Relaxed structures from a DFT study of the aqueous cleavage of the Si-N bond of Si(OH)3-NH2 (a cluster model of silicon nitride) by NH2OH (by its O); 3 further explicit waters

They can include metastable forms and fragments. Learned potentials proposed many of the starting structures.

The reactants' complex (14 H, 2 N, 7 O and 1 Si atoms, singlet), relaxed in B3LYP-D4 in a continuum of water:
24
pbc="F F F"
O -1.306 1.518 -0.96
Si 0.123 1.008 -0.363
O 1.181 2.235 -0.543
O 0.678 -0.411 -0.762
N -0.212 0.947 1.467
O 3.244 -0.329 -1.372
N 3.535 1.059 -1.207
O -0.247 -2.659 0.223
O -2.065 -1.256 1.613
O -3.445 -0.009 -0.388
H -2.113 0.952 -0.816
H 2.112 1.911 -0.776
H -1.458 -1.904 1.161
H -0.908 0.203 1.691
H -0.583 1.831 1.836
H 0.12 -1.82 -0.2
H 4.289 1.116 -0.515
H 3.94 1.374 -2.094
H 0.634 0.733 2.007
H -3.064 -0.546 0.35
H 2.266 -0.411 -1.149
H -0.61 -3.18 -0.509
H -3.674 -0.651 -1.078
H -2.435 -1.712 2.383

The products' complex (14 H, 2 N, 7 O and 1 Si atoms, singlet), relaxed in B3LYP-D4 in a continuum of water:
24
pbc="F F F"
O -0.154 -0.487 0.901
Si 0.844 -0.31 -0.38
O 2.054 -1.379 -0.308
O 0.045 -0.406 -1.796
N 3.283 -1.802 2.011
O 1.611 1.175 -0.332
N 0.759 2.333 -0.34
O -2.752 0.113 0.417
O -2.004 2.396 -0.761
O -2.417 -1.511 -1.769
H -1.117 -0.275 0.808
H 2.532 -1.539 0.589
H 1.167 2.944 -1.055
H 3.39 -0.938 2.55
H 2.763 -2.455 2.604
H -0.834 -0.869 -1.826
H -1.015 2.319 -0.649
H 0.94 2.8 0.555
H -2.707 -1.042 -0.952
H -3.437 0.227 1.093
H -2.598 1.007 0.004
H -2.153 2.346 -1.718
H -2.422 -2.453 -1.539
H 4.221 -2.194 1.896

An intermediate (14 H, 2 N, 7 O and 1 Si atoms, singlet), relaxed in B3LYP-D4 in a continuum of water:
24
pbc="F F F"
O 2.133 1.633 -0.6
Si 0.477 1.426 -0.512
O -0.52 1.489 -1.859
O -0.236 1.458 0.989
N 0.345 3.391 -0.512
O 0.574 -0.351 -0.656
N 1.754 -0.974 -0.143
O -1.793 -2.911 1.26
O -1.372 -2.054 -1.283
O -0.546 -0.812 2.5
H 2.552 0.756 -0.46
H 0.849 3.802 0.279
H -0.339 0.593 1.452
H -0.625 3.712 -0.446
H 0.737 3.805 -1.362
H -0.668 0.63 -2.28
H 1.494 -1.392 0.757
H 1.941 -1.757 -0.775
H -2.747 -2.918 1.43
H -1.7 -2.664 0.303
H -0.99 -2.708 -1.887
H -0.631 -1.415 -1.082
H 0.303 -1.155 2.816
H -0.991 -1.586 2.073

An intermediate (14 H, 2 N, 7 O and 1 Si atoms, singlet), relaxed in B3LYP-D4 in a continuum of water:
24
pbc="F F F"
O 1.465 -1.317 -2.256
Si 0.677 -0.172 -1.311
O 0.738 -0.277 0.348
O 0.224 1.279 -2.031
N 2.474 0.679 -1.182
O -1.212 -1.414 1.691
N -2.319 -1.473 0.847
O -1.285 0.801 3.234
O 0.927 2.001 1.847
O -0.903 -0.921 -1.41
H 0.901 -2.054 -2.53
H -0.02 -0.741 0.83
H -0.721 1.337 -2.232
H 2.454 1.531 -0.615
H 3.158 0.052 -0.75
H 2.845 0.939 -2.099
H -2.771 -2.399 0.884
H -3.033 -0.774 1.104
H -0.557 1.324 2.84
H -1.292 -0.029 2.686
H 0.628 2.731 1.283
H -2.003 -1.286 -0.141
H -1.275 -1.022 -2.297
H 0.901 1.204 1.262

An intermediate (14 H, 2 N, 7 O and 1 Si atoms, singlet), relaxed in B3LYP-D4 in a continuum of water:
24
pbc="F F F"
O 0.667 1.898 -0.504
Si -0.596 0.825 -0.191
O -0.339 -0.558 0.595
O -2.086 1.252 -0.824
N -0.203 0.03 -1.947
O -1.003 1.765 1.399
N -0.877 0.965 2.53
O 1.974 -1.775 0.276
O -1.699 -2.713 -0.151
O 3.115 0.495 -0.909
H 0.809 2.536 0.21
H -0.61 0.009 2.133
H -2.661 1.701 -0.188
H -0.848 -0.739 -2.152
H 0.742 -0.365 -1.975
H -0.272 0.695 -2.723
H -1.766 0.923 3.048
H -0.144 1.327 3.157
H 1.075 -1.335 0.396
H 1.82 -2.494 -0.354
H -1.182 -1.901 0.125
H -1.058 -3.263 -0.624
H 2.806 -0.356 -0.521
H 2.336 1.079 -0.805
